Relaxed structures from a DFT study of these cases:
- an O vacancy with added F near the interface of HfO2 on Si(001)
- an O vacancy near the interface of HfO2 on Si(001)

They can include metastable forms and reference structures, such as a clean host or a free molecule. Learned potentials proposed many of the starting structures, and made any amorphous part.

A periodic cell (FH4Hf39O89Si104, net moment 1 μB), relaxed in r2SCAN:
237
Lattice="10.8885 0 0 0 10.8885 0 -0.3885 -0.5417 31.6355" pbc="T T T"
O 1.359 9.369 0.153
O 1.223 4.165 0.259
Si 7.657 8.387 0.384
Si 0.18 10.49 0.405
Si 5.374 10.712 0.432
Si 2.429 3.083 0.541
Si 7.468 3.188 0.729
Si 5.849 4.981 0.723
Si 0.006 5.198 0.651
Si 2.413 8.232 0.688
Si 1.258 1.326 1.678
Si 9.346 9.487 1.695
Si 6.558 1.346 1.837
Si 9.33 4.033 1.922
Si 3.998 4.116 1.928
Si 6.718 6.803 1.896
Si 3.949 9.508 1.886
Si 1.162 6.759 1.969
Si 8.038 -0.005 3.112
Si 10.753 2.617 3.149
Si 2.576 0.031 3.179
Si 5.311 8.137 3.233
Si 10.653 8.165 3.205
Si 5.245 2.671 3.284
Si 2.614 5.458 3.274
Si 8.081 5.483 3.293
Si 9.383 1.318 4.546
Si 1.22 4.031 4.534
Si 1.184 9.539 4.526
Si 6.693 9.53 4.533
Si 3.902 1.33 4.631
Si 6.659 4.079 4.577
Si 3.941 6.821 4.629
Si 9.41 6.816 4.658
Si 5.321 -0.024 5.925
Si 10.73 -0.019 5.932
Si 8.038 2.707 5.913
Si 10.79 5.417 5.934
Si 2.551 8.188 5.927
Si 8.018 8.184 5.949
Si 2.556 2.712 5.957
Si 5.307 5.438 5.958
Si 6.672 1.35 7.294
Si 1.195 1.351 7.299
Si 3.937 4.075 7.311
Si 9.404 4.07 7.278
Si 1.237 6.792 7.313
Si 6.67 6.818 7.307
Si 3.942 9.522 7.285
Si 9.382 9.52 7.32
Si 2.584 0.001 8.632
Si 8.057 5.451 8.628
Si 8.022 -0.006 8.677
Si 5.31 2.714 8.658
Si 10.749 2.724 8.661
Si 2.599 5.44 8.685
Si 10.744 8.15 8.666
Si 5.292 8.165 8.659
Si 3.921 1.358 10.012
Si 9.395 1.366 10.017
Si 1.229 4.071 10.041
Si 6.696 4.103 9.981
Si 3.97 6.798 10.042
Si 9.4 6.78 10.042
Si 1.239 9.524 9.995
Si 6.635 9.53 10.041
Si -0.102 0.015 11.344
Si 8.052 2.764 11.342
Si 5.265 0.028 11.389
Si 2.581 2.702 11.408
Si -0.096 5.442 11.411
Si 5.349 5.425 11.377
Si 7.988 8.122 11.363
Si 2.592 8.169 11.357
Si 9.387 9.523 12.606
Si 6.618 1.482 12.67
Si 3.989 4.062 12.73
Si 1.222 1.345 12.8
Si 9.432 4.063 12.757
Si 1.31 6.792 12.757
Si 6.67 6.76 12.802
Si 3.9 9.534 12.75
Si 8.019 0.071 13.822
Si -0.152 8.177 13.949
Si 2.728 5.444 14.104
Si 8.082 5.384 14.135
Si 5.238 8.143 14.078
Si 2.557 -0.023 14.174
Si -0.097 2.741 14.171
Si 5.323 2.775 14.168
Si 6.681 9.626 15.152
Si 9.257 1.339 15.325
Si 9.532 6.761 15.377
Si 1.133 9.442 15.446
Si 4.014 1.297 15.509
Si 1.349 4.137 15.486
Si 6.72 4.119 15.625
Si 4.004 6.805 15.623
Si 8.096 8.285 16.339
Si 2.032 7.64 16.648
Si 10.288 10.562 16.552
Si 5.562 0.005 16.749
Si 0.386 5.886 16.719
Si 7.703 2.317 16.805
Si 2.782 2.795 16.791
Si 5.867 5.954 16.942
O 6.875 7.388 17.158
O 9.128 9.417 17.169
O 6.623 1.149 17.333
F 3.839 3.69 17.749
O 2.032 2.03 17.996
H 8.396 2.827 18.015
H 2.233 8.102 18.04
O 5.004 9.887 17.954
O 10.491 0.344 18.053
O -0.038 5.419 18.217
O 5.746 5.833 18.589
Hf 5.913 8.015 19.119
O 7.689 8.883 19.275
Hf 9.162 10.198 19.303
Hf 0.914 1.35 19.453
O 1.622 10.255 19.549
O 3.875 7.912 19.617
Hf 3.629 10.029 19.668
O 10.528 2.827 19.791
O 8.522 6.134 19.845
O 8.031 0.878 19.874
O 4.291 1.088 19.877
Hf 10.08 4.844 19.944
O 5.964 3.02 20.048
Hf 3.94 3.191 20.259
O 10.08 8.716 20.286
O 2.468 4.569 20.471
Hf 6.812 4.955 20.47
O 5.472 9.733 20.583
Hf 6.201 0.924 20.748
O 8.473 3.768 20.667
O 10.427 0.346 20.794
O 6.478 7.177 20.824
O 2.079 1.999 21.009
O 4.798 5.065 21.072
Hf 3.297 6.615 21.152
Hf 8.391 7.829 21.189
Hf 9.176 1.994 21.381
O 0.313 5.267 21.524
Hf 0.827 9.562 21.467
O 1.493 7.631 21.581
O 2.927 10.076 21.609
O 7.668 9.818 21.817
O 7.276 1.924 22.179
O 4.05 2.862 22.257
Hf 1.618 3.801 22.265
O 9.118 6.33 22.419
O 4.37 7.675 22.353
O 6.883 4.935 22.513
O 5.218 0.438 22.612
O -0.256 2.815 22.554
Hf 3.179 0.843 22.746
Hf 5.703 9.082 22.723
O 10.168 8.712 22.837
O 3.007 5.419 22.932
Hf 0.143 6.75 23.003
Hf 4.999 4.527 23.247
O 1.052 -0.255 23.252
O 7.416 7.956 23.278
O 9.194 0.77 23.393
O 2.009 2.253 23.648
Hf 8.612 9.747 23.712
Hf 7.826 6.002 24.036
Hf 0.188 1.472 24.087
Hf 6.787 1.483 24.103
O 0.843 5.031 24.056
O 1.621 7.723 24.343
O 5.966 3.239 24.415
O 6.687 10.351 24.368
O 3.285 -0.249 24.492
O 5.715 5.996 24.522
O 4.977 8.602 24.749
O 9.922 6.651 24.841
Hf 2.605 5.99 24.953
O 3.658 4.239 25.096
O 8.543 4.408 25.218
Hf 1.644 9.569 25.275
O 0.25 2.855 25.538
O 5.138 1.318 25.596
O 8.86 9.608 25.699
O 0.716 0.395 25.79
O 7.994 1.507 25.766
Hf 10.511 4.798 25.774
O 7.646 7.027 25.863
Hf 4.763 10.267 25.903
Hf 5.672 7.266 26.105
Hf 4.397 2.991 26.407
O 1.408 5.658 26.548
O 3.655 6.84 26.482
Hf 9.406 7.768 26.58
O 0.347 8.703 26.731
O 3.045 9.495 26.791
Hf 7.804 3.286 26.865
O 5.948 4.189 26.895
O 6.231 9.21 27.042
Hf 8.011 -0.136 27.317
O 2.519 2.691 27.34
Hf 0.488 1.825 27.363
O 9.784 3.381 27.361
O 9.895 5.99 27.515
O 4.493 0.325 27.95
O 9.823 0.497 27.864
O 7.098 1.698 28.021
Hf 2.342 6.674 28.125
O 6.119 6.74 28.118
O 8.897 8.902 28.218
O 1.436 0.223 28.55
O 7.833 4.324 28.745
O 3.685 5.291 28.675
Hf -0.069 9.725 28.701
O 4.742 2.953 28.76
Hf 3.127 9.936 28.83
Hf 5.862 4.895 28.885
Hf 10.104 4.628 29.03
O 1.642 8.466 29
O 0.543 2.975 29.092
O 6.938 -0.442 29.191
Hf 2.518 3.62 29.157
O 1.21 5.371 29.18
O 4.377 8.437 29.233
Hf 6.367 8.481 29.195
Hf 5.637 1.168 29.288
O 7.503 7.362 30.489
O 10.221 10.247 30.521
O 4.429 -0.041 30.645
O 2.8 2.43 30.738
O 5.375 4.872 30.798
H 7.276 2.307 30.88
O 9.791 5.129 30.917
H 2.675 7.013 31.166
O 6.098 9.02 31.566

A periodic cell (FH4Hf39O89Si104, charge -1), relaxed in r2SCAN:
237
Lattice="10.8885 0 0 0 10.8885 0 -0.3885 -0.5417 31.6355" pbc="T T T"
O 1.331 9.329 0.157
O 1.189 4.132 0.28
Si 7.645 8.377 0.379
Si 0.165 10.464 0.393
Si 5.377 10.716 0.426
Si 2.405 3.058 0.54
Si 10.866 5.176 0.65
Si 7.452 3.165 0.735
Si 5.836 4.961 0.716
Si 2.401 8.205 0.68
Si 1.238 1.296 1.675
Si 9.334 9.463 1.693
Si 6.546 1.327 1.851
Si 9.306 4.011 1.927
Si 3.98 4.09 1.921
Si 6.701 6.783 1.89
Si 3.938 9.492 1.866
Si 1.147 6.732 1.962
Si 8.02 -0.036 3.112
Si 10.728 2.584 3.144
Si 2.555 -0.003 3.17
Si 5.284 8.11 3.222
Si 10.634 8.135 3.198
Si 5.221 2.645 3.283
Si 2.59 5.424 3.267
Si 8.051 5.456 3.295
Si 9.36 1.284 4.544
Si 1.194 3.997 4.528
Si 1.161 9.505 4.519
Si 6.669 9.497 4.525
Si 3.877 1.297 4.624
Si 6.629 4.048 4.576
Si 3.915 6.787 4.619
Si 9.387 6.787 4.652
Si 5.292 -0.063 5.918
Si 10.702 -0.058 5.925
Si 8.005 2.668 5.907
Si 10.759 5.378 5.927
Si 2.52 8.147 5.92
Si 7.989 8.148 5.944
Si 2.526 2.673 5.951
Si 5.268 5.397 5.955
Si 1.164 1.31 7.29
Si 6.641 1.307 7.29
Si 3.9 4.03 7.315
Si 9.368 4.03 7.268
Si 1.204 6.751 7.308
Si 6.634 6.775 7.289
Si 3.911 9.479 7.274
Si 9.353 9.482 7.318
Si 2.55 -0.046 8.62
Si 10.709 2.678 8.649
Si 8.01 5.405 8.613
Si 5.253 8.111 8.646
Si 7.988 -0.051 8.679
Si 5.274 2.66 8.662
Si 2.553 5.392 8.69
Si 10.709 8.104 8.665
Si 3.883 1.293 10.014
Si 9.359 1.328 10.018
Si 1.172 4.019 10.041
Si 6.655 4.06 9.977
Si 3.936 6.745 10.039
Si 9.348 6.73 10.026
Si 1.215 9.475 9.988
Si 6.598 9.463 10.026
Si -0.132 -0.035 11.337
Si 8.012 2.73 11.348
Si 5.221 -0.07 11.389
Si 2.538 2.65 11.397
Si 5.302 5.367 11.387
Si 10.706 5.381 11.412
Si 2.563 8.118 11.363
Si 7.934 8.054 11.369
Si 6.567 1.413 12.626
Si 9.348 9.468 12.582
Si 3.929 4.002 12.734
Si 1.235 6.743 12.723
Si 1.19 1.294 12.795
Si 9.345 4.039 12.81
Si 6.621 6.689 12.828
Si 3.887 9.431 12.798
Si 7.98 0.026 13.794
Si 10.678 8.117 13.956
Si 2.631 5.384 14.098
Si 2.548 -0.075 14.178
Si -0.128 2.709 14.165
Si 5.258 2.663 14.15
Si 5.21 8.025 14.178
Si 7.958 5.316 14.252
Si 6.691 9.562 15.136
Si 9.227 1.31 15.285
Si 9.474 6.721 15.412
Si 1.12 9.391 15.416
Si 1.347 4.022 15.523
Si 3.936 1.253 15.565
Si 6.493 4.015 15.679
Si 3.917 6.632 15.683
Si 8.155 8.345 16.413
Si 10.352 -0.273 16.535
Si 1.987 7.591 16.647
Si 5.558 -0.041 16.731
Si 0.365 5.819 16.698
Si 7.659 2.284 16.768
Si 3.106 3.056 16.845
O 9.21 9.497 17.188
O 6.638 1.077 17.322
Si 4.924 5.044 17.271
O 7.007 7.695 17.313
O 10.632 0.457 17.99
H 8.388 2.808 17.951
O 5.016 9.876 17.96
H 2.144 8.02 18.057
O 0.013 5.414 18.224
O 2.544 2.515 18.365
O 5.941 5.683 18.483
F 3.712 4.931 18.576
Hf 6.008 7.991 19.006
Hf 9.252 10.256 19.28
Hf 1.076 1.457 19.403
O 7.737 9.002 19.403
O 1.711 10.348 19.506
O 3.942 7.886 19.567
Hf 3.704 10 19.697
O 10.609 2.849 19.762
O 8.088 0.904 19.866
O 8.627 6.186 19.865
O 4.307 1.072 19.963
O 5.93 3.032 19.995
Hf 10.137 4.874 19.961
Hf 3.878 3.223 20.186
O 10.134 8.776 20.287
Hf 6.826 4.978 20.382
O 8.506 3.781 20.584
O 2.419 4.577 20.636
O 5.508 9.756 20.622
O 10.521 0.412 20.741
Hf 6.236 0.948 20.746
O 6.538 7.14 20.733
O 2.079 1.983 21.071
O 4.817 5.084 21.056
Hf 3.346 6.622 21.124
Hf 8.4 7.871 21.161
Hf 9.228 2.028 21.333
Hf 0.866 9.611 21.455
O 0.297 5.291 21.586
O 1.52 7.665 21.571
O 2.948 10.085 21.628
O 7.635 9.908 21.892
O 7.326 1.978 22.148
O 4.047 2.9 22.254
O 4.423 7.7 22.307
Hf 1.645 3.839 22.358
O 9.133 6.39 22.442
O 6.909 4.97 22.473
O 5.266 0.506 22.637
O -0.237 2.831 22.565
Hf 3.216 0.903 22.711
Hf 5.704 9.136 22.73
O 10.181 8.756 22.834
O 3.068 5.477 22.969
Hf 0.164 6.796 23.002
Hf 5.036 4.537 23.204
O 1.055 -0.253 23.268
O 7.402 7.983 23.255
O 9.203 0.78 23.398
O 2.036 2.242 23.694
Hf 8.618 9.762 23.712
Hf 7.826 6.023 24
Hf 0.196 1.477 24.084
Hf 6.807 1.511 24.056
O 0.881 5.061 24.076
O 6.055 3.279 24.389
O 1.649 7.744 24.356
O 6.667 10.38 24.443
O 3.311 -0.238 24.469
O 5.716 6.008 24.515
O 4.967 8.603 24.747
O 9.954 6.677 24.851
Hf 2.644 6.009 24.958
O 3.668 4.234 25.107
O 8.558 4.444 25.21
Hf 1.672 9.6 25.243
O 0.243 2.871 25.535
O 5.125 1.373 25.561
O 8.866 9.629 25.707
O 0.729 0.413 25.799
O 8.003 1.526 25.759
Hf 10.521 4.821 25.77
O 7.655 7.053 25.845
Hf 4.807 10.302 25.86
Hf 5.679 7.277 26.089
Hf 4.368 2.993 26.427
O 3.671 6.846 26.51
O 1.42 5.665 26.555
Hf 9.413 7.784 26.567
O 0.353 8.727 26.734
Hf 7.789 3.303 26.815
O 3.072 9.507 26.767
O 5.928 4.194 26.899
O 6.24 9.222 27.046
Hf 8.011 -0.117 27.298
Hf 0.473 1.84 27.354
O 2.496 2.704 27.356
O 9.766 3.391 27.353
O 9.9 6.005 27.517
O 4.503 0.356 27.922
O 9.823 0.505 27.867
O 7.097 1.719 28.008
Hf 2.324 6.668 28.122
O 6.117 6.748 28.113
O 8.897 8.907 28.218
O 1.44 0.231 28.548
O 7.826 4.341 28.734
O 3.668 5.298 28.699
Hf -0.062 9.73 28.676
O 4.728 2.965 28.775
Hf 3.134 9.942 28.769
Hf 5.858 4.902 28.874
Hf 10.071 4.63 29.017
O 1.659 8.472 28.994
O 0.517 2.983 29.096
O 6.949 -0.423 29.188
Hf 2.493 3.629 29.166
O 1.191 5.373 29.196
Hf 6.391 8.497 29.168
Hf 5.642 1.181 29.271
O 4.413 8.491 29.259
O 7.5 7.359 30.489
O 10.218 10.232 30.515
O 4.459 0.002 30.661
O 2.771 2.423 30.74
O 5.376 4.861 30.799
H 7.277 2.282 30.892
O 9.763 5.106 30.921
H 2.663 6.984 31.16
O 6.108 9.026 31.588

A periodic cell (FH4Hf39O89Si104, charge +1), relaxed in r2SCAN:
237
Lattice="10.8885 0 0 0 10.8885 0 -0.3885 -0.5417 31.6355" pbc="T T T"
O 1.308 9.356 0.148
O 1.183 4.154 0.258
Si 7.628 8.379 0.391
Si 0.145 10.494 0.403
Si 5.341 10.698 0.422
Si 2.398 3.082 0.539
Si 10.864 5.197 0.644
Si 7.424 3.184 0.725
Si 5.811 4.98 0.723
Si 2.369 8.225 0.68
Si 1.222 1.326 1.672
Si 9.308 9.491 1.69
Si 6.512 1.341 1.827
Si 9.287 4.035 1.905
Si 3.955 4.121 1.926
Si 6.675 6.801 1.895
Si 3.904 9.505 1.873
Si 1.121 6.757 1.966
Si 7.991 -0.007 3.101
Si 10.706 2.616 3.13
Si 2.533 0.027 3.167
Si 5.262 8.135 3.221
Si 10.608 8.165 3.195
Si 5.198 2.668 3.273
Si 2.568 5.457 3.269
Si 8.036 5.477 3.283
Si 9.332 1.322 4.528
Si 1.164 4.032 4.516
Si 1.135 9.539 4.511
Si 6.641 9.531 4.517
Si 3.851 1.33 4.618
Si 6.609 4.077 4.562
Si 3.89 6.824 4.618
Si 9.358 6.818 4.644
Si 5.267 -0.025 5.909
Si 10.676 -0.017 5.91
Si 2.495 2.711 5.936
Si 7.984 2.707 5.897
Si 5.251 5.436 5.94
Si 10.735 5.417 5.916
Si 2.497 8.19 5.912
Si 7.96 8.183 5.931
Si 1.133 1.354 7.281
Si 6.613 1.352 7.274
Si 3.87 4.076 7.284
Si 9.343 4.075 7.258
Si 1.177 6.796 7.291
Si 6.607 6.82 7.286
Si 3.884 9.524 7.268
Si 9.321 9.526 7.293
Si 2.525 0.005 8.61
Si 5.237 2.713 8.629
Si 10.681 2.727 8.641
Si 7.988 5.45 8.606
Si 5.228 8.165 8.643
Si 10.681 8.157 8.637
Si 7.962 -0.005 8.656
Si 2.534 5.441 8.661
Si 6.61 4.106 9.948
Si 3.856 1.361 9.995
Si 9.32 1.376 10
Si 1.163 4.072 10.016
Si 3.902 6.795 10.022
Si 9.329 6.791 10.005
Si 1.174 9.531 9.964
Si 6.57 9.536 10.017
Si 10.73 0.03 11.319
Si 7.94 2.76 11.318
Si 7.918 8.127 11.343
Si 2.522 8.176 11.331
Si 5.2 0.027 11.379
Si 2.516 2.709 11.392
Si 5.271 5.418 11.365
Si 10.71 5.446 11.373
Si 9.321 9.542 12.567
Si 6.524 1.485 12.69
Si 3.913 4.059 12.735
Si 9.314 4.083 12.693
Si 1.222 6.804 12.715
Si 3.83 9.534 12.732
Si 1.158 1.36 12.784
Si 6.585 6.768 12.777
Si 7.961 0.08 13.823
Si 10.666 8.198 13.925
Si 10.663 2.77 14.092
Si 7.991 5.391 14.122
Si 2.641 5.451 14.095
Si 5.159 8.142 14.08
Si 2.508 -0.016 14.169
Si 5.203 2.772 14.236
Si 6.625 9.62 15.136
Si 9.206 1.361 15.316
Si 9.415 6.815 15.342
Si 1.098 4.245 15.391
Si 1.09 9.443 15.412
Si 3.927 1.238 15.594
Si 6.651 4.123 15.634
Si 3.927 6.803 15.632
Si 8.029 8.323 16.36
Si 10.272 10.587 16.534
O 1.797 3.389 16.601
Si 0.248 5.986 16.693
Si 1.967 7.67 16.67
Si 5.543 -0.024 16.757
Si 7.659 2.327 16.823
Si 5.817 5.957 16.98
O 6.825 7.394 17.167
O 9.097 9.456 17.151
O 6.591 1.144 17.321
Si 2.683 2.246 17.336
O 10.551 0.346 18.027
H 8.354 2.833 18.031
O 5.023 9.866 17.975
F 3.87 3.239 18.101
H 2.155 8.113 18.07
O -0.069 5.457 18.189
O 5.732 5.812 18.617
Hf 5.946 7.995 19.176
O 7.736 8.868 19.278
Hf 9.215 10.187 19.292
Hf 0.987 1.335 19.469
O 1.673 10.246 19.546
O 3.9 7.893 19.628
O 10.626 2.828 19.718
Hf 3.678 10.014 19.697
O 8.098 0.863 19.872
O 4.382 1.051 19.947
Hf 10.14 4.833 19.942
O 8.57 6.114 19.861
O 6.064 3 20.104
Hf 4.054 3.179 20.335
O 10.133 8.715 20.279
O 2.554 4.557 20.506
Hf 6.887 4.925 20.526
O 5.52 9.679 20.601
O 8.565 3.746 20.691
O 10.502 0.349 20.77
Hf 6.282 0.849 20.793
O 6.54 7.146 20.853
O 2.146 1.997 20.977
O 4.875 5.042 21.13
Hf 3.343 6.589 21.176
Hf 8.451 7.824 21.204
Hf 9.231 1.97 21.397
O 0.373 5.259 21.518
Hf 0.877 9.541 21.481
O 1.544 7.616 21.591
O 2.966 10.057 21.624
O 7.702 9.829 21.822
O 7.342 1.886 22.207
O 4.122 2.819 22.333
Hf 1.673 3.798 22.282
O 9.167 6.315 22.423
O 4.417 7.657 22.369
O -0.193 2.797 22.534
O 5.274 0.389 22.641
O 6.956 4.888 22.554
Hf 3.234 0.811 22.779
O 10.205 8.696 22.822
Hf 5.749 9.053 22.765
O 3.059 5.402 22.956
Hf 0.189 6.734 23.014
O 1.097 -0.272 23.256
Hf 5.055 4.504 23.296
O 7.479 7.952 23.282
O 9.273 0.747 23.378
O 2.052 2.233 23.641
Hf 8.66 9.741 23.729
Hf 0.238 1.458 24.096
Hf 6.815 1.468 24.129
O 0.885 5.014 24.058
Hf 7.883 5.994 24.055
O 1.658 7.707 24.35
O 6.75 10.333 24.399
O 3.322 -0.276 24.506
O 6.046 3.239 24.476
O 5.77 5.994 24.531
O 9.966 6.642 24.847
O 5.023 8.593 24.764
Hf 2.647 5.979 24.973
O 3.708 4.227 25.117
O 8.589 4.404 25.229
Hf 1.674 9.547 25.297
O 0.296 2.845 25.541
O 5.155 1.303 25.589
O 8.92 9.598 25.707
O 0.754 0.383 25.794
O 8.044 1.492 25.765
Hf 10.556 4.784 25.786
O 7.691 7.026 25.873
Hf 4.792 10.254 25.929
Hf 5.717 7.253 26.123
Hf 4.434 2.974 26.435
O 3.695 6.84 26.488
O 1.449 5.651 26.561
Hf 9.451 7.755 26.596
O 0.391 8.686 26.747
O 3.072 9.485 26.805
Hf 7.833 3.277 26.861
O 5.977 4.186 26.917
O 6.263 9.195 27.056
Hf 8.048 -0.154 27.322
O 2.553 2.68 27.349
Hf 0.519 1.815 27.372
O 9.814 3.369 27.361
O 9.932 5.976 27.52
O 9.853 0.489 27.868
O 4.522 0.314 27.954
O 7.112 1.678 28.003
Hf 2.388 6.679 28.144
O 6.159 6.729 28.127
O 8.935 8.893 28.224
O 1.461 0.218 28.56
O 7.865 4.303 28.749
O 3.721 5.281 28.667
Hf -0.043 9.72 28.723
O 4.773 2.939 28.776
Hf 5.9 4.886 28.899
Hf 3.148 9.937 28.851
Hf 10.137 4.617 29.033
O 1.663 8.469 29.024
O 0.573 2.972 29.092
O 6.965 -0.456 29.203
Hf 2.548 3.619 29.162
O 1.247 5.369 29.19
O 4.375 8.399 29.212
Hf 6.367 8.472 29.203
Hf 5.673 1.155 29.294
O 7.49 7.349 30.501
O 10.204 10.27 30.52
O 4.411 -0.068 30.623
O 2.795 2.433 30.751
O 5.359 4.873 30.8
H 7.231 2.306 30.873
O 9.783 5.141 30.905
H 2.638 7.003 31.164
O 6.068 9.007 31.564

A periodic cell (FH4Hf39O89Si104, charge +1), relaxed in r2SCAN:
237
Lattice="10.8885 0 0 0 10.8885 0 -0.3885 -0.5417 31.6355" pbc="T T T"
O 1.353 9.366 0.15
O 1.22 4.159 0.255
Si 7.653 8.381 0.376
Si 0.176 10.488 0.403
Si 5.368 10.704 0.426
Si 2.429 3.079 0.53
Si 0.006 5.194 0.647
Si 7.465 3.184 0.718
Si 5.845 4.976 0.717
Si 2.408 8.227 0.677
Si 1.257 1.323 1.669
Si 9.342 9.481 1.685
Si 6.555 1.341 1.824
Si 9.326 4.027 1.91
Si 3.994 4.111 1.92
Si 6.715 6.797 1.888
Si 3.944 9.5 1.877
Si 1.161 6.755 1.961
Si 8.034 -0.01 3.098
Si 10.75 2.611 3.134
Si 2.573 0.025 3.166
Si 5.307 8.131 3.22
Si 10.649 8.161 3.192
Si 5.242 2.665 3.271
Si 2.611 5.453 3.263
Si 8.078 5.476 3.281
Si 9.379 1.312 4.529
Si 1.215 4.026 4.518
Si 1.18 9.534 4.51
Si 6.689 9.525 4.516
Si 3.899 1.324 4.615
Si 6.655 4.073 4.561
Si 3.938 6.815 4.615
Si 9.407 6.811 4.643
Si 5.317 -0.03 5.907
Si 10.726 -0.024 5.914
Si 2.552 2.707 5.938
Si 8.034 2.702 5.895
Si 5.302 5.431 5.941
Si 10.786 5.411 5.916
Si 2.546 8.183 5.91
Si 8.013 8.178 5.931
Si 1.191 1.346 7.279
Si 6.667 1.345 7.274
Si 3.932 4.069 7.291
Si 9.398 4.065 7.258
Si 1.232 6.787 7.292
Si 6.664 6.812 7.286
Si 3.937 9.518 7.265
Si 9.377 9.514 7.299
Si 2.581 -0.003 8.611
Si 5.305 2.708 8.638
Si 10.745 2.72 8.639
Si 8.05 5.444 8.607
Si 10.739 8.145 8.644
Si 5.287 8.16 8.638
Si 8.018 -0.011 8.656
Si 2.593 5.434 8.664
Si 3.917 1.353 9.993
Si 9.391 1.361 9.994
Si 1.223 4.065 10.02
Si 6.689 4.095 9.961
Si 3.965 6.793 10.018
Si 9.393 6.775 10.016
Si 1.235 9.519 9.97
Si 6.631 9.524 10.017
Si -0.104 0.011 11.325
Si 8.047 2.755 11.325
Si 7.983 8.118 11.346
Si 2.587 8.167 11.338
Si 5.263 0.019 11.374
Si 2.576 2.698 11.392
Si -0.109 5.435 11.392
Si 5.341 5.42 11.358
Si 9.384 9.521 12.586
Si 6.622 1.469 12.657
Si 3.978 4.063 12.714
Si 9.42 4.057 12.741
Si 1.291 6.799 12.732
Si 3.896 9.527 12.734
Si 1.217 1.34 12.782
Si 6.659 6.756 12.781
Si 8.021 0.063 13.833
Si -0.158 8.182 13.957
Si 2.713 5.444 14.101
Si 8.07 5.378 14.13
Si 5.232 8.14 14.074
Si 2.557 -0.029 14.168
Si -0.108 2.735 14.159
Si 5.316 2.776 14.162
Si 6.683 9.609 15.156
Si 9.265 1.334 15.333
Si 9.516 6.755 15.375
Si 4.011 1.296 15.501
Si 1.334 4.127 15.476
Si 1.139 9.439 15.457
Si 6.712 4.116 15.627
Si 3.991 6.807 15.619
Si 8.089 8.273 16.373
Si 10.286 10.554 16.584
Si 0.37 5.872 16.732
Si 2.024 7.633 16.673
Si 5.557 -0.002 16.757
Si 7.707 2.319 16.821
Si 2.763 2.78 16.793
Si 5.847 5.945 16.967
O 6.856 7.372 17.154
O 9.127 9.404 17.173
O 6.627 1.144 17.319
F 3.805 3.678 17.748
O 1.986 1.99 17.954
H 8.392 2.828 18.032
O 4.995 9.887 17.95
O 10.467 0.338 18.077
H 2.203 8.062 18.077
O -0.035 5.415 18.228
O 5.721 5.826 18.603
Hf 5.907 8.015 19.151
O 7.688 8.872 19.255
Hf 9.146 10.201 19.341
Hf 0.912 1.352 19.472
O 1.621 10.256 19.549
O 3.868 7.919 19.621
Hf 3.628 10.038 19.684
O 10.523 2.828 19.789
O 8.517 6.125 19.84
O 8.024 0.895 19.879
O 4.296 1.095 19.869
Hf 10.078 4.841 19.967
O 5.972 3.025 20.052
Hf 3.948 3.198 20.291
O 10.086 8.71 20.288
O 2.477 4.576 20.478
Hf 6.819 4.949 20.498
O 5.483 9.732 20.58
O 8.48 3.77 20.698
O 10.426 0.347 20.805
Hf 6.198 0.934 20.759
O 6.484 7.173 20.838
O 2.085 2.01 21.004
O 4.806 5.065 21.094
Hf 3.299 6.618 21.169
Hf 8.404 7.822 21.201
Hf 9.176 1.991 21.405
O 0.322 5.27 21.531
Hf 0.83 9.558 21.476
O 1.5 7.631 21.586
O 2.928 10.078 21.613
O 7.709 9.809 21.79
O 7.273 1.923 22.194
O 4.06 2.856 22.274
Hf 1.622 3.808 22.281
O 9.125 6.323 22.419
O 4.375 7.685 22.359
O 6.89 4.925 22.533
O 5.215 0.426 22.611
O -0.249 2.82 22.557
Hf 5.715 9.082 22.733
Hf 3.178 0.834 22.768
O 10.181 8.708 22.838
O 3.01 5.424 22.941
Hf 0.151 6.751 23.015
O 1.059 -0.247 23.252
Hf 5.001 4.53 23.27
O 7.431 7.96 23.276
O 9.204 0.777 23.391
O 2.013 2.257 23.653
Hf 8.627 9.751 23.715
Hf 7.836 6.003 24.048
Hf 0.192 1.476 24.097
Hf 6.792 1.484 24.123
O 0.849 5.032 24.062
O 1.624 7.726 24.347
O 6.712 10.351 24.344
O 5.956 3.236 24.439
O 3.283 -0.247 24.506
O 5.724 6.004 24.526
O 9.925 6.654 24.844
O 4.99 8.615 24.751
Hf 2.609 5.997 24.967
O 3.663 4.248 25.103
O 8.548 4.41 25.224
Hf 1.64 9.567 25.29
O 0.258 2.859 25.544
O 5.152 1.306 25.607
O 8.871 9.612 25.699
O 0.715 0.397 25.793
O 8.006 1.51 25.771
Hf 10.518 4.801 25.783
O 7.653 7.034 25.865
Hf 4.752 10.266 25.925
Hf 5.68 7.273 26.109
Hf 4.414 2.994 26.407
O 3.662 6.853 26.484
O 1.414 5.668 26.558
Hf 9.41 7.771 26.588
O 0.351 8.703 26.74
O 3.039 9.498 26.803
Hf 7.815 3.29 26.878
O 5.96 4.197 26.899
O 6.234 9.215 27.043
Hf 8.018 -0.134 27.323
O 2.531 2.694 27.337
Hf 0.497 1.829 27.371
O 9.794 3.388 27.367
O 9.899 5.994 27.519
O 9.827 0.504 27.869
O 4.491 0.323 27.96
O 7.098 1.698 28.021
Hf 2.357 6.687 28.137
O 6.129 6.745 28.116
O 8.899 8.908 28.22
O 1.438 0.228 28.556
O 3.697 5.296 28.67
Hf -0.066 9.731 28.707
O 4.751 2.956 28.756
O 7.84 4.325 28.751
Hf 5.872 4.901 28.887
Hf 3.126 9.943 28.853
Hf 10.12 4.635 29.034
O 1.641 8.475 29.013
O 0.556 2.983 29.093
O 6.938 -0.44 29.196
Hf 2.532 3.626 29.152
O 1.223 5.379 29.186
O 4.369 8.425 29.222
Hf 6.361 8.484 29.195
Hf 5.641 1.171 29.292
O 7.498 7.356 30.482
O 10.215 10.254 30.523
O 4.418 -0.053 30.641
O 2.808 2.43 30.732
O 5.367 4.873 30.796
H 7.276 2.305 30.87
O 9.791 5.136 30.918
H 2.672 7.009 31.156
O 6.092 9.012 31.56
